Relaxed structures from a DFT study of these cases:
- Co (P63/mmc)
- pseudomorphic Co on bare WC(0001), ending in W

They can include metastable forms and reference structures, such as a clean host or a free molecule. Learned potentials proposed many of the starting structures, and made any amorphous part.

Whole layers (C3CoW4, net moment 2.1 μB), relaxed in r2SCAN+rVV10 with the first 3 atoms held:
8
Lattice="2.5176 1.4536 0 -2.5176 1.4536 0 0 0 30.5" pbc="T T F"
W 0 0 2
C -0.839 1.454 3.416
W 0 0 4.833
C -0.84 1.454 6.255
W -0.001 0 7.668
C -0.839 1.454 9.091
W 2.512 1.454 10.495
Co 0.87 1.454 12.44

Whole layers (C3CoW4, net moment 1.8 μB), relaxed in r2SCAN+rVV10 with the first 3 atoms held:
8
Lattice="2.5176 1.4536 0 -2.5176 1.4536 0 0 0 30.5" pbc="T T F"
W 0 0 2
C -0.839 1.454 3.416
W 0 0 4.833
C -0.839 1.454 6.247
W 2.517 1.453 7.67
C -0.84 1.453 9.084
W -0.003 0.003 10.49
Co -0.833 1.445 12.445

Whole layers (C3CoW4, net moment 0.5 μB), relaxed in PBEsol with the first 3 atoms held:
8
Lattice="2.5176 1.4536 0 -2.5176 1.4536 0 0 0 30.5" pbc="T T F"
W 0 0 2
C -0.839 1.454 3.416
W 0 0 4.833
C -0.839 1.454 6.239
W 0 0 7.662
C -0.839 1.454 9.06
W 0 0 10.48
Co -0.84 1.454 12.312

Whole layers (C3CoW4, net moment 0.6 μB), relaxed in rev-vdW-DF2 with the first 3 atoms held:
8
Lattice="2.5176 1.4536 0 -2.5176 1.4536 0 0 0 30.5" pbc="T T F"
W 0 0 2
C -0.839 1.454 3.416
W 0 0 4.833
C -0.839 1.454 6.25
W 0 0 7.685
C -0.839 1.454 9.093
W 0 0 10.523
Co -0.84 1.454 12.385

Whole layers (C3CoW4, net moment 1.1 μB), relaxed in RPBE with the first 3 atoms held:
8
Lattice="2.5176 1.4536 0 -2.5176 1.4536 0 0 0 30.5" pbc="T T F"
W 0 0 2
C -0.839 1.454 3.416
W 0 0 4.833
C -0.839 1.454 6.263
W 0 0 7.706
C -0.839 1.454 9.129
W 0 0 10.561
Co -0.839 1.454 12.491

Whole layers (C3Co2W4, net moment 3.5 μB), relaxed in r2SCAN+rVV10 with the first 3 atoms held:
9
Lattice="2.5176 1.4536 0 -2.5176 1.4536 0 0 0 30.5" pbc="T T F"
W 0 0 2
C -0.839 1.454 3.416
W 0 0 4.833
C -0.839 1.453 6.247
W 0 2.907 7.671
C -0.84 1.453 9.084
W 0 2.906 10.478
Co -0.857 1.451 12.503
Co 2.507 1.45 14.147

Whole layers (C3Co2W4, net moment 3.6 μB), relaxed in r2SCAN+rVV10 with the first 3 atoms held:
9
Lattice="2.5176 1.4536 0 -2.5176 1.4536 0 0 0 30.5" pbc="T T F"
W 0 0 2
C -0.839 1.454 3.416
W 0 0 4.833
C -0.839 1.454 6.249
W 0 0 7.67
C -0.839 1.454 9.088
W 0 0 10.478
Co -0.839 1.454 12.515
Co 0.839 1.454 14.162

Whole layers (C3Co2W4, net moment 3.8 μB), relaxed in r2SCAN+rVV10 with the first 3 atoms held:
9
Lattice="2.5176 1.4536 0 -2.5176 1.4536 0 0 0 30.5" pbc="T T F"
W 0 0 2
C -0.839 1.454 3.416
W 0 0 4.833
C -0.839 1.454 6.254
W 0 0 7.669
C -0.839 1.453 9.094
W 2.512 1.453 10.482
Co 0.878 1.452 12.55
Co -2.49 1.452 14.182

Whole layers (C3Co2W4, net moment 3.8 μB), relaxed in r2SCAN+rVV10 with the first 3 atoms held:
9
Lattice="2.5176 1.4536 0 -2.5176 1.4536 0 0 0 30.5" pbc="T T F"
W 0 0 2
C -0.839 1.454 3.416
W 0 0 4.833
C -0.839 1.454 6.253
W 0 0 7.669
C -0.839 1.454 9.095
W 0 0 10.481
Co 0.839 1.454 12.573
Co -0.839 1.453 14.201

Whole layers (C3Co2W4, net moment 3.4 μB), relaxed in PBEsol with the first 3 atoms held:
9
Lattice="2.5176 1.4536 0 -2.5176 1.4536 0 0 0 30.5" pbc="T T F"
W 0 0 2
C -0.839 1.454 3.416
W 0 0 4.833
C -0.839 1.454 6.243
W -2.517 1.453 7.661
C -0.838 1.453 9.075
W -2.516 1.453 10.462
Co -0.838 1.453 12.491
Co 0.84 1.453 14.104

Whole layers (C3Co2W4, net moment 3.4 μB), relaxed in rev-vdW-DF2 with the first 3 atoms held:
9
Lattice="2.5176 1.4536 0 -2.5176 1.4536 0 0 0 30.5" pbc="T T F"
W 0 0 2
C -0.839 1.454 3.416
W 0 0 4.833
C -0.839 1.454 6.255
W 0 0 7.683
C -0.839 1.454 9.107
W 0 0 10.506
Co -0.84 1.454 12.555
Co 0.839 1.454 14.211

Whole layers (C3Co2W4, net moment 3.5 μB), relaxed in RPBE with the first 3 atoms held:
9
Lattice="2.5176 1.4536 0 -2.5176 1.4536 0 0 0 30.5" pbc="T T F"
W 0 0 2
C -0.839 1.454 3.416
W 0 0 4.833
C -0.839 1.454 6.267
W -2.517 1.453 7.705
C -0.839 1.453 9.141
W -2.517 1.453 10.546
Co -0.838 1.453 12.648
Co 0.84 1.453 14.367

Whole layers (C3Co3W4, net moment 5.9 μB), relaxed in r2SCAN+rVV10 with the first 3 atoms held:
10
Lattice="2.5176 1.4536 0 -2.5176 1.4536 0 0 0 30.5" pbc="T T F"
W 0 0 2
C -0.839 1.454 3.416
W 0 0 4.833
C -0.839 1.454 6.249
W 0.001 0.001 7.67
C -0.839 1.454 9.09
W 0 2.907 10.48
Co -0.821 1.494 12.544
Co 0.848 1.48 14.291
Co -0.839 1.467 15.929

Whole layers (C3Co3W4, net moment 5.7 μB), relaxed in r2SCAN+rVV10 with the first 3 atoms held:
10
Lattice="2.5176 1.4536 0 -2.5176 1.4536 0 0 0 30.5" pbc="T T F"
W 0 0 2
C -0.839 1.454 3.416
W 0 0 4.833
C -0.839 1.454 6.248
W -2.517 1.453 7.671
C -0.839 1.454 9.087
W 0.002 2.906 10.481
Co -0.842 1.443 12.52
Co 0.024 2.856 14.277
Co -0.803 1.394 15.908

Whole layers (C3Co3W4, net moment 5.6 μB), relaxed in r2SCAN+rVV10 with the first 3 atoms held:
10
Lattice="2.5176 1.4536 0 -2.5176 1.4536 0 0 0 30.5" pbc="T T F"
W 0 0 2
C -0.839 1.454 3.416
W 0 0 4.833
C -0.839 1.454 6.246
W 0 0 7.671
C -0.839 1.454 9.085
W 0 0 10.484
Co -0.841 1.453 12.504
Co 2.516 1.453 14.281
Co 0.838 1.453 15.917

Whole layers (C3Co3W4, net moment 6.1 μB), relaxed in r2SCAN+rVV10 with the first 3 atoms held:
10
Lattice="2.5176 1.4536 0 -2.5176 1.4536 0 0 0 30.5" pbc="T T F"
W 0 0 2
C -0.839 1.454 3.416
W 0 0 4.833
C -0.839 1.454 6.254
W 0 0 7.669
C -0.84 1.453 9.096
W 2.513 1.454 10.482
Co 0.891 1.454 12.594
Co -0.791 1.454 14.321
Co 0.879 1.454 15.968

Whole layers (C3Co3W4, net moment 6.1 μB), relaxed in r2SCAN+rVV10 with the first 3 atoms held:
10
Lattice="2.5176 1.4536 0 -2.5176 1.4536 0 0 0 30.5" pbc="T T F"
W 0 0 2
C -0.839 1.454 3.416
W 0 0 4.833
C -0.839 1.454 6.254
W 0 0 7.669
C -0.84 1.453 9.098
W 0 0 10.481
Co 0.839 1.454 12.596
Co -0.838 1.454 14.333
Co 0.001 0.001 15.975

Whole layers (C3Co3W4, net moment 5.9 μB), relaxed in r2SCAN+rVV10 with the first 3 atoms held:
10
Lattice="2.5176 1.4536 0 -2.5176 1.4536 0 0 0 30.5" pbc="T T F"
W 0 0 2
C -0.839 1.454 3.416
W 0 0 4.833
C -0.839 1.453 6.249
W 0 2.907 7.67
C -0.838 1.453 9.09
W -2.516 1.453 10.48
Co -0.883 1.452 12.542
Co 0.811 1.45 14.288
Co -0.853 1.448 15.926

Whole layers (C3Co3W4, net moment 5.9 μB), relaxed in r2SCAN+rVV10 with the first 3 atoms held:
10
Lattice="2.5176 1.4536 0 -2.5176 1.4536 0 0 0 30.5" pbc="T T F"
W 0 0 2
C -0.839 1.454 3.416
W 0 0 4.833
C -0.839 1.454 6.248
W 0 0 7.67
C -0.839 1.454 9.089
W 0 0.001 10.481
Co -0.842 1.447 12.542
Co 0.84 1.454 14.29
Co -0.001 2.905 15.935

Whole layers (C3Co3W4, net moment 5.2 μB), relaxed in PBEsol with the first 3 atoms held:
10
Lattice="2.5176 1.4536 0 -2.5176 1.4536 0 0 0 30.5" pbc="T T F"
W 0 0 2
C -0.839 1.454 3.416
W 0 0 4.833
C -0.839 1.454 6.242
W 0 0 7.662
C -0.839 1.454 9.073
W 0 0.001 10.468
Co -0.839 1.455 12.464
Co 0.839 1.454 14.238
Co -0.839 1.454 15.816

Whole layers (C3Co3W4, net moment 5.2 μB), relaxed in rev-vdW-DF2 with the first 3 atoms held:
10
Lattice="2.5176 1.4536 0 -2.5176 1.4536 0 0 0 30.5" pbc="T T F"
W 0 0 2
C -0.839 1.454 3.416
W 0 0 4.833
C -0.839 1.454 6.253
W 0 0.001 7.684
C -0.839 1.454 9.105
W 0 0.001 10.511
Co -0.839 1.455 12.529
Co 0.839 1.454 14.334
Co -0.839 1.454 15.951

Whole layers (C3Co3W4, net moment 5.4 μB), relaxed in RPBE with the first 3 atoms held:
10
Lattice="2.5176 1.4536 0 -2.5176 1.4536 0 0 0 30.5" pbc="T T F"
W 0 0 2
C -0.839 1.454 3.416
W 0 0 4.833
C -0.839 1.454 6.266
W 0 0 7.705
C -0.839 1.454 9.139
W 0 0.001 10.551
Co -0.839 1.455 12.625
Co 0.84 1.455 14.494
Co -0.839 1.455 16.184
